Relaxed structures: R-3m Sr2NBr(0001) on P-1 Fe3Al2Si3(001)

6 cells of Sr2NBr(0001) on 3 of Fe3Al2Si3(001), with [1-100] along [110]; the film is strained by +4.5% and +0.6% in the plane and −1.4% along its normal. The learned potential PET-MAD placed the film on the substrate, for up to three pairs of terminations. DFT then relaxed up to 6 Å on each side of the interface, with the rest of the substrate held and the rest of the film rigid, and the same atoms of each slab alone.

The interface (48 Al, 18 Br, 72 Fe, 18 N, 72 Si and 36 Sr atoms), relaxed in r2SCAN+rVV10:
264
Lattice="3.4 6.1499 0 -10.2671 6.1499 0 0 0 64" pbc="T T F"
Al -3.953 2.809 7.176
Al 0.603 2.809 7.176
Al -5.109 8.959 7.176
Fe -1.68 2.778 7.662
Fe -7.392 8.928 7.662
Fe -2.836 8.928 7.662
Si -5.205 4.795 7.995
Si -0.65 4.795 7.995
Si -6.361 10.945 7.995
Fe -7.4 4.819 8.735
Fe -2.844 4.819 8.735
Fe 1.711 4.819 8.735
Al -0.765 1.001 8.865
Al -6.476 7.151 8.865
Al -1.92 7.151 8.865
Si -2.93 2.632 9.531
Si -8.642 8.781 9.531
Si -4.086 8.781 9.531
Fe -5.227 3.541 10.015
Fe -0.671 3.541 10.015
Fe -6.382 9.691 10.015
Si -8.634 5.757 10.272
Si -4.078 5.757 10.272
Si 0.477 5.757 10.272
Si -6.356 5.315 10.774
Si -1.801 5.315 10.774
Si 2.755 5.315 10.774
Fe 0.541 1.337 11.132
Fe -5.171 7.487 11.132
Fe -0.615 7.487 11.132
Si -1.701 2.232 11.613
Si -7.412 8.382 11.613
Si -2.857 8.382 11.613
Al -4.053 3.814 12.085
Al 0.503 3.814 12.085
Al -5.209 9.964 12.085
Fe -7.559 6.224 12.361
Fe -3.003 6.224 12.361
Fe 1.553 6.224 12.361
Si -9.773 6.428 13.173
Si -5.217 6.428 13.173
Si -0.662 6.428 13.173
Fe -2.853 2.206 13.554
Al -6.538 4.413 13.605
Al -1.982 4.413 13.605
Fe -8.565 8.356 13.554
Fe -4.009 8.356 13.554
Al -7.694 10.563 13.605
Al -0.571 2.453 14.277
Fe -4.256 4.66 14.328
Fe 0.299 4.66 14.328
Al -6.283 8.603 14.277
Al -1.727 8.603 14.277
Fe -5.412 10.81 14.328
Si -7.603 6.588 14.709
Si -3.048 6.588 14.709
Si 1.508 6.588 14.709
Fe -9.823 6.785 15.521
Fe -5.267 6.785 15.521
Fe -0.712 6.785 15.521
Al -3.044 3.068 15.792
Al 1.511 3.068 15.792
Al -4.2 9.218 15.792
Si -5.385 4.636 16.305
Si -0.83 4.636 16.305
Si -6.541 10.786 16.305
Fe -7.649 5.513 16.756
Fe -3.093 5.513 16.756
Fe 1.463 5.513 16.756
Si -0.777 1.515 17.121
Si -6.488 7.665 17.121
Si -1.932 7.665 17.121
Si -8.763 7.282 17.559
Si -4.207 7.282 17.559
Si 0.348 7.282 17.559
Fe -1.891 3.284 17.923
Fe -7.602 9.433 17.923
Fe -3.047 9.433 17.923
Si -4.154 4.161 18.375
Si 0.401 4.161 18.375
Si -5.31 10.311 18.375
Al -6.495 5.729 18.888
Al -1.939 5.729 18.888
Al 2.616 5.729 18.888
Fe 0.283 2.012 19.159
Fe -5.428 8.162 19.159
Fe -0.872 8.162 19.159
Si -1.936 2.209 19.97
Si -7.647 8.359 19.97
Si -3.092 8.359 19.97
Fe -5.283 4.137 20.352
Fe -0.728 4.137 20.352
Al -8.968 6.343 20.403
Al -4.412 6.343 20.403
Al 0.143 6.343 20.403
Fe -6.439 10.287 20.352
Al -3.001 4.384 21.074
Al 1.554 4.384 21.074
Fe -6.686 6.59 21.125
Fe -2.131 6.59 21.125
Fe 2.425 6.59 21.125
Al -4.157 10.534 21.074
Si 0.234 2.368 21.507
Si -5.478 8.518 21.507
Si -0.922 8.518 21.507
Fe -1.986 2.566 22.318
Fe -7.697 8.716 22.318
Fe -3.142 8.716 22.318
Al -5.474 4.999 22.589
Al -0.919 4.999 22.589
Al -6.63 11.149 22.589
Si -7.815 6.566 23.103
Si -3.26 6.566 23.103
Si 1.296 6.566 23.103
Fe 0.188 1.294 23.554
Fe -5.523 7.444 23.554
Fe -0.967 7.444 23.554
Si -3.207 3.446 23.918
Si 1.349 3.446 23.918
Si -4.362 9.596 23.918
Si -0.926 3.062 24.356
Si -6.637 9.212 24.356
Si -2.082 9.212 24.356
Fe -4.321 5.214 24.721
Fe 0.235 5.214 24.721
Fe -5.477 11.364 24.721
Si -6.584 6.092 25.172
Si -2.029 6.092 25.172
Si 2.527 6.092 25.172
Al -8.925 7.659 25.685
Al -4.37 7.659 25.685
Al 0.186 7.659 25.685
Fe -2.147 3.942 25.956
Fe -7.858 10.092 25.956
Fe -3.302 10.092 25.956
Si -4.366 4.14 26.768
Si 0.189 4.14 26.768
Si -5.522 10.29 26.768
Fe -7.713 6.067 27.149
Fe -3.158 6.067 27.149
Fe 1.398 6.067 27.149
Al -1.131 2.124 27.2
Al -6.843 8.274 27.2
Al -2.287 8.274 27.2
Fe -3.405 2.371 27.923
Fe 1.151 2.371 27.923
Al -9.987 6.314 27.872
Al -5.431 6.314 27.872
Al -0.876 6.314 27.872
Fe -4.561 8.521 27.923
Si -6.752 4.299 28.304
Si -2.196 4.299 28.304
Si 2.359 4.299 28.304
Fe -4.413 4.503 29.11
Fe 0.141 4.508 29.114
Fe -5.571 10.658 29.114
Al -7.913 6.923 29.387
Al -3.36 6.912 29.396
Al 1.196 6.914 29.398
Si -0.001 2.358 29.879
Si -5.694 8.507 29.882
Si -1.158 8.504 29.875
Fe -2.245 3.221 30.341
Fe -7.953 9.386 30.341
Fe -3.395 9.376 30.344
Si -5.621 5.395 30.713
Si -1.071 5.39 30.721
Si -6.782 11.553 30.718
Si -7.893 4.972 31.183
Si -3.344 4.956 31.192
Si 1.21 4.961 31.202
Fe -1.032 1.024 31.504
Fe -6.737 7.186 31.455
Fe -2.189 7.17 31.492
Si -9.069 8.079 31.949
Si 0.018 8.06 31.943
Si -4.491 8.075 31.971
Al -5.611 3.511 32.609
Al -1.052 3.508 32.594
Al -6.743 9.669 32.557
Fe -9.089 5.926 32.739
Fe -4.555 5.918 32.726
Fe -0.019 5.896 32.743
Si -6.718 5.94 33.415
Si 2.38 5.841 33.465
Si -2.215 5.869 33.462
Fe -0.064 1.788 33.879
Fe -1.241 7.93 33.893
Fe -5.767 7.987 33.883
Al -2.362 1.552 34.217
Al -8.028 7.851 34.268
Al -3.555 7.688 34.4
Br -4.155 3.319 35.737
Br 0.336 3.264 35.764
Br -7.927 4.842 35.886
Sr -2.025 7.258 37.735
Sr -5.519 5.165 37.755
Sr -8.894 7.135 37.795
Sr -5.527 9.117 37.833
Sr -1.998 3.124 37.862
Sr 1.386 5.176 37.863
N -3.189 5.167 39.089
N -6.669 7.154 39.124
N 0.23 7.206 39.071
N -3.222 9.185 39.134
N -6.685 11.307 39.139
N 0.211 3.133 39.262
Sr -4.365 3.112 40.395
Sr -7.795 5.113 40.407
Sr -0.94 5.174 40.438
Sr -4.346 7.165 40.417
Sr -0.912 1.072 40.462
Sr -7.81 9.24 40.461
Br -2.041 3.094 42.706
Br -5.463 5.144 42.706
Br 1.371 5.144 42.706
Br -8.885 7.194 42.706
Br -2.052 7.194 42.706
Br -5.474 9.244 42.706
Sr 0.256 3.095 44.982
Sr -3.167 5.145 44.982
Sr -6.589 7.195 44.982
Sr 0.245 7.195 44.982
Sr -3.178 9.245 44.982
Sr -6.6 11.295 44.982
N -0.893 1.05 46.296
N -4.315 3.1 46.296
N -7.737 5.15 46.296
N -0.904 5.15 46.296
N -4.326 7.2 46.296
N -7.749 9.25 46.296
Sr -2.054 3.101 47.611
Sr -5.476 5.151 47.611
Sr 1.357 5.151 47.611
Sr -8.898 7.201 47.611
Sr -2.065 7.201 47.611
Sr -5.487 9.251 47.611
Br 0.237 3.094 49.886
Br -3.185 5.144 49.886
Br -6.608 7.194 49.886
Br 0.226 7.194 49.886
Br -3.196 9.244 49.886
Br -6.619 11.294 49.886
Sr -0.868 1.026 52.15
Sr -4.291 3.076 52.15
Sr -7.713 5.126 52.15
Sr -0.862 5.159 52.184
Sr -4.284 7.209 52.184
Sr -7.706 9.259 52.184
N -2.012 3.109 53.427
N -5.434 5.159 53.427
N -8.857 7.209 53.427
N 1.377 5.121 53.496
N -2.045 7.171 53.496
N -5.468 9.221 53.496
Sr 0.216 3.037 54.74
Sr -3.207 5.087 54.74
Sr -6.629 7.137 54.74
Sr 0.269 7.27 54.843
Sr -3.153 9.32 54.843
Sr -6.576 11.37 54.843
Br -0.809 1.099 56.884
Br -4.231 3.149 56.884
Br -7.654 5.199 56.884

The strained slab of R-3m Sr2NBr(0001) alone (18 Br, 18 N and 36 Sr atoms), relaxed in r2SCAN+rVV10:
72
Lattice="3.4 6.1499 0 -10.2671 6.1499 0 0 0 34.56" pbc="T T F"
Br -4.31 3.023 6.694
Br 0.345 3.212 6.66
Br -7.939 5.187 6.699
Sr -5.53 5.08 8.718
Sr -2.04 3.141 8.775
Sr -8.903 7.23 8.775
Sr -2.018 7.271 8.836
Sr -5.502 9.351 8.839
Sr 1.317 5.117 8.889
N -3.209 5.188 10.087
N -6.648 7.248 10.092
N 0.199 7.215 10.108
N -3.239 9.27 10.139
N -6.668 11.318 10.127
N 0.193 3.162 10.3
Sr -0.94 1.105 11.447
Sr -4.351 3.151 11.427
Sr -7.788 5.204 11.432
Sr -4.39 7.209 11.388
Sr -0.965 5.165 11.472
Sr -7.81 9.27 11.477
Br -2.055 3.132 13.721
Br -5.477 5.182 13.721
Br 1.357 5.182 13.721
Br -8.899 7.232 13.721
Br -2.066 7.232 13.721
Br -5.488 9.282 13.721
Sr 0.242 3.133 15.998
Sr -3.181 5.183 15.998
Sr -6.603 7.233 15.998
Sr 0.231 7.233 15.998
Sr -3.192 9.283 15.998
Sr -6.614 11.333 15.998
N -0.907 1.088 17.312
N -4.329 3.138 17.312
N -7.751 5.188 17.312
N -0.918 5.188 17.312
N -4.34 7.238 17.312
N -7.763 9.288 17.312
Sr -2.068 3.139 18.627
Sr -5.49 5.189 18.627
Sr 1.343 5.189 18.627
Sr -8.912 7.239 18.627
Sr -2.079 7.239 18.627
Sr -5.501 9.289 18.627
Br 0.223 3.132 20.902
Br -3.199 5.182 20.902
Br -6.622 7.232 20.902
Br 0.212 7.232 20.902
Br -3.21 9.282 20.902
Br -6.633 11.332 20.902
Sr -0.882 1.065 23.166
Sr -4.305 3.115 23.166
Sr -7.727 5.165 23.166
Sr -0.876 5.197 23.2
Sr -4.298 7.247 23.2
Sr -7.72 9.297 23.2
N -2.026 3.147 24.443
N -5.448 5.197 24.443
N -8.871 7.247 24.443
N 1.363 5.159 24.512
N -2.059 7.209 24.512
N -5.482 9.259 24.512
Sr 0.202 3.076 25.756
Sr -3.221 5.125 25.756
Sr -6.643 7.175 25.756
Sr 0.255 7.308 25.859
Sr -3.167 9.358 25.859
Sr -6.59 11.408 25.859
Br -0.823 1.137 27.9
Br -4.245 3.187 27.9
Br -7.668 5.237 27.9
